Relaxed surfaces of HfReSi (P-62m)

Miller indices refer to the conventional cell with roughly a = 6.9 Å, c = 3.4 Å. A slab's termination, or an adsorbate's site, needn't be the most stable one. Unless it was free, the lattice is the bulk crystal's, which may come from another functional.

A (11-21) slab (15 Hf, 15 Re and 15 Si atoms), relaxed in r2SCAN with the first 13 atoms held:
45
Lattice="7.7161 0 0 -1.6348 7.541 0 0 0 25.8951" pbc="T T F"
Si 2.223 2.757 11.132
Re 3.761 4.664 11.105
Si 6.081 1.162 12.342
Si -0.153 6.19 12.342
Hf 6.216 3.855 12.578
Hf 2.45 6.892 12.578
Re 3.761 2.219 12.961
Re 1.371 4.146 12.961
Hf 0.968 1.2 13.082
Re 5.243 6.501 13.526
Si 3.705 4.595 13.553
Si 2.964 0.487 14.763
Si -0.153 3 14.763
Si 4.529 2.383 7.516
Si 1.37 4.931 7.516
Hf 3.255 0.043 7.859
Hf -0.648 3.19 7.859
Re 6.127 0.446 8.243
Hf 4.055 5.028 8.23
Re -0.862 6.083 8.243
Si 0.779 0.966 8.416
Re 2.289 2.839 8.642
Si 6.038 4.376 9.956
Si 2.998 6.828 9.956
Hf 4.737 1.96 10.197
Hf 0.912 5.045 10.197
Re 2.276 0.379 10.5
Re -0.112 2.304 10.5
Hf 5.603 6.948 10.636
Hf 5.53 1.213 15.047
Hf 0.014 5.661 15.047
Re 5.24 4.06 15.43
Re 2.857 5.981 15.43
Hf 2.46 3.051 15.557
Re 0.684 0.848 15.933
Si 5.226 6.481 15.905
Hf 3.041 0.07 17.377
Si 4.458 2.353 17.441
Hf -0.576 2.986 17.377
Si 1.355 4.855 17.441
Re 5.99 0.347 17.662
Re -0.93 5.928 17.662
Hf 4.067 5.043 17.815
Re 2.094 2.597 18.206
Si 0.557 0.691 18.524

A (10-10) slab (9 Hf, 9 Re and 9 Si atoms), relaxed in r2SCAN:
27
Lattice="3.3818 0 0 0 6.9356 0 0 0 31.8508" pbc="T T F"
Hf 1.691 1.326 7.647
Si 0 3.544 7.803
Re 0 6.062 8.42
Re 0 1.784 9.915
Hf 1.691 4.136 9.921
Si 1.691 6.903 9.936
Re 0 6.049 11.464
Si 0 3.473 11.923
Hf 1.691 1.399 12.338
Hf 1.691 4.87 13.512
Si 0 6.935 13.922
Re 0 2.58 14.388
Hf 1.691 0.673 15.925
Si 1.691 3.466 15.925
Re 0 5.239 15.925
Re 0 2.58 17.463
Si 0 6.935 17.928
Hf 1.691 4.87 18.339
Hf 1.691 1.399 19.513
Si 0 3.473 19.928
Re 0 6.049 20.386
Re 0 1.784 21.936
Hf 1.691 4.136 21.929
Si 1.691 6.903 21.915
Re 0 6.062 23.43
Si 0 3.544 24.047
Hf 1.691 1.326 24.204

A (20-21) slab (30 Hf, 30 Re and 30 Si atoms), relaxed in r2SCAN with the first 28 atoms held:
90
Lattice="9.6876 0 0 4.7223 12.952 0 0 0 26.2278" pbc="T T F"
Si 9.566 3.667 11.243
Si 7.083 10.143 11.243
Hf 6.903 4.142 11.305
Hf 4.42 10.618 11.305
Re 4.088 3.465 11.991
Re 11.293 9.941 11.991
Hf 1.542 2.087 12.677
Si 7.083 6.429 12.74
Hf 8.747 8.563 12.677
Si 14.288 12.905 12.74
Re 4.088 0.618 13.139
Si 5.903 2.263 13.114
Re 8.352 2.253 13.089
Hf 4.42 6.131 13.114
Re 11.293 7.094 13.139
Si 3.42 8.739 13.114
Re 5.87 8.729 13.089
Hf 11.625 12.607 13.114
Si 2.24 4.572 13.488
Si 9.445 11.048 13.488
Hf 9.264 5.047 13.551
Hf 6.781 11.523 13.551
Re 6.449 4.37 14.237
Re 3.966 10.846 14.237
Hf 3.903 2.992 14.923
Hf 11.108 9.468 14.923
Si 2.24 0.859 14.985
Si 9.445 7.335 14.985
Re 8.866 1.224 7.781
Si 2.267 4.597 8.227
Si 9.453 11.042 8.237
Hf 6.403 0.194 8.284
Hf 3.987 6.639 8.316
Si 1.351 0.446 8.425
Si 8.379 6.962 8.5
Re 3.687 0.311 8.728
Hf 9.309 4.396 8.732
Re 10.862 6.817 8.722
Hf 6.82 10.783 8.715
Re 13.787 11.888 8.731
Si 7.101 2.816 8.778
Re 6.57 5.307 8.827
Si 4.577 9.331 8.839
Hf 4.408 3.202 9.089
Hf 11.625 9.709 9.073
Re 1.709 2.544 9.701
Re 8.932 9.019 9.734
Hf 6.389 7.696 10.326
Hf 8.836 1.242 10.403
Si 4.723 5.498 10.525
Si 11.924 11.979 10.519
Re 5.972 1.341 10.812
Re 3.502 7.806 10.802
Si 3.512 1.356 10.897
Hf 2.036 5.25 10.883
Re 8.908 6.18 10.902
Si 10.732 7.84 10.895
Hf 9.225 11.726 10.893
Re 6.409 12.649 10.874
Hf 9.278 0.594 15.347
Si 8.284 3.178 15.321
Re 10.746 3.174 15.326
Hf 6.782 7.08 15.333
Si 5.792 9.667 15.348
Re 6.471 1.528 15.418
Re 3.981 7.99 15.426
Re 8.262 9.642 15.359
Si 4.62 5.459 15.698
Si 11.821 11.938 15.712
Hf 9.125 12.489 15.821
Hf 11.605 5.994 15.896
Re 8.819 5.254 16.501
Re 6.36 11.76 16.524
Hf 6.382 3.926 17.125
Hf 3.878 10.482 17.169
Re 3.391 4.082 17.4
Si 11.843 8.413 17.385
Hf 1.965 1.59 17.493
Si 4.653 1.866 17.473
Re 8.922 2.38 17.506
Hf 9.194 7.974 17.513
Re 6.305 8.718 17.505
Re 10.48 10.621 17.496
Si 10.646 4.141 17.733
Si 7.977 10.398 17.808
Hf 6.932 0.404 17.933
Hf 4.377 6.769 17.932
Si 7.043 6.382 17.971
Si 14.292 12.938 18.02
Re 9.113 12.439 18.438

A (10-11) slab (24 Hf, 24 Re and 24 Si atoms), relaxed in r2SCAN with the first 26 atoms held:
72
Lattice="7.7161 0 0 1.4822 12.3914 0 0 0 26.7874" pbc="T T F"
Si 6.081 3.059 11.429
Si 2.964 9.255 11.429
Si 2.223 1.119 11.92
Hf 8.078 4.819 11.92
Si 6.822 7.314 11.92
Hf 4.961 11.015 11.92
Si 2.964 5.373 12.411
Si 7.564 11.569 12.411
Re 4.557 1.301 12.641
Re 1.44 7.496 12.641
Hf 7.429 1.419 13.107
Hf 4.312 7.615 13.107
Re 2.168 3.075 13.394
Re 6.767 9.27 13.394
Hf 4.961 4.059 13.68
Hf 1.844 10.255 13.68
Re 2.168 0.099 14.147
Re 6.767 6.294 14.147
Si 7.564 3.805 14.376
Si 4.447 10.001 14.376
Si 3.705 1.864 14.867
Hf 1.844 5.565 14.867
Si 8.305 8.06 14.867
Hf 6.443 11.76 14.867
Si 4.447 6.119 15.358
Si 9.046 12.315 15.358
Re 6.793 1.371 7.785
Hf 1.714 2.453 7.949
Hf 6.557 8.693 8.032
Si 4.455 2.266 8.28
Re 3.783 4.654 8.439
Si 1.411 8.523 8.415
Re 8.342 10.93 8.408
Si 0.831 0.181 8.878
Si 5.314 6.459 8.88
Hf 6.518 3.953 8.987
Hf 3.422 10.154 9.039
Si 1.404 4.758 9.215
Si 6.004 10.984 9.205
Re 3.058 0.561 9.698
Re 7.649 6.764 9.686
Hf 2.832 6.896 10.093
Hf 5.939 0.705 10.155
Re 0.66 2.3 10.43
Re 5.29 8.513 10.412
Hf 3.441 3.329 10.699
Hf 8.021 9.551 10.733
Re 5.282 5.533 11.193
Re 2.166 11.722 11.195
Re 6.055 2.037 15.588
Re 2.939 8.229 15.598
Hf 1.209 2.183 16.078
Hf 5.801 8.449 16.056
Re 3.667 3.814 16.378
Re 8.282 10.014 16.359
Hf 3.317 11.011 16.62
Hf 6.404 4.847 16.727
Re 3.663 0.886 17.095
Re 8.238 7.037 17.088
Si 1.27 4.689 17.581
Si 5.858 10.897 17.575
Hf 6.561 0.095 17.798
Hf 3.476 6.302 17.754
Si 5.326 2.577 17.897
Si 2.125 8.593 17.909
Re 7.69 2.701 18.335
Si 5.998 7.04 18.39
Re 4.434 9.027 18.396
Si 1.407 0.665 18.511
Hf 2.831 2.883 18.759
Hf 7.471 9.262 18.838
Re 2.271 10.689 19.003
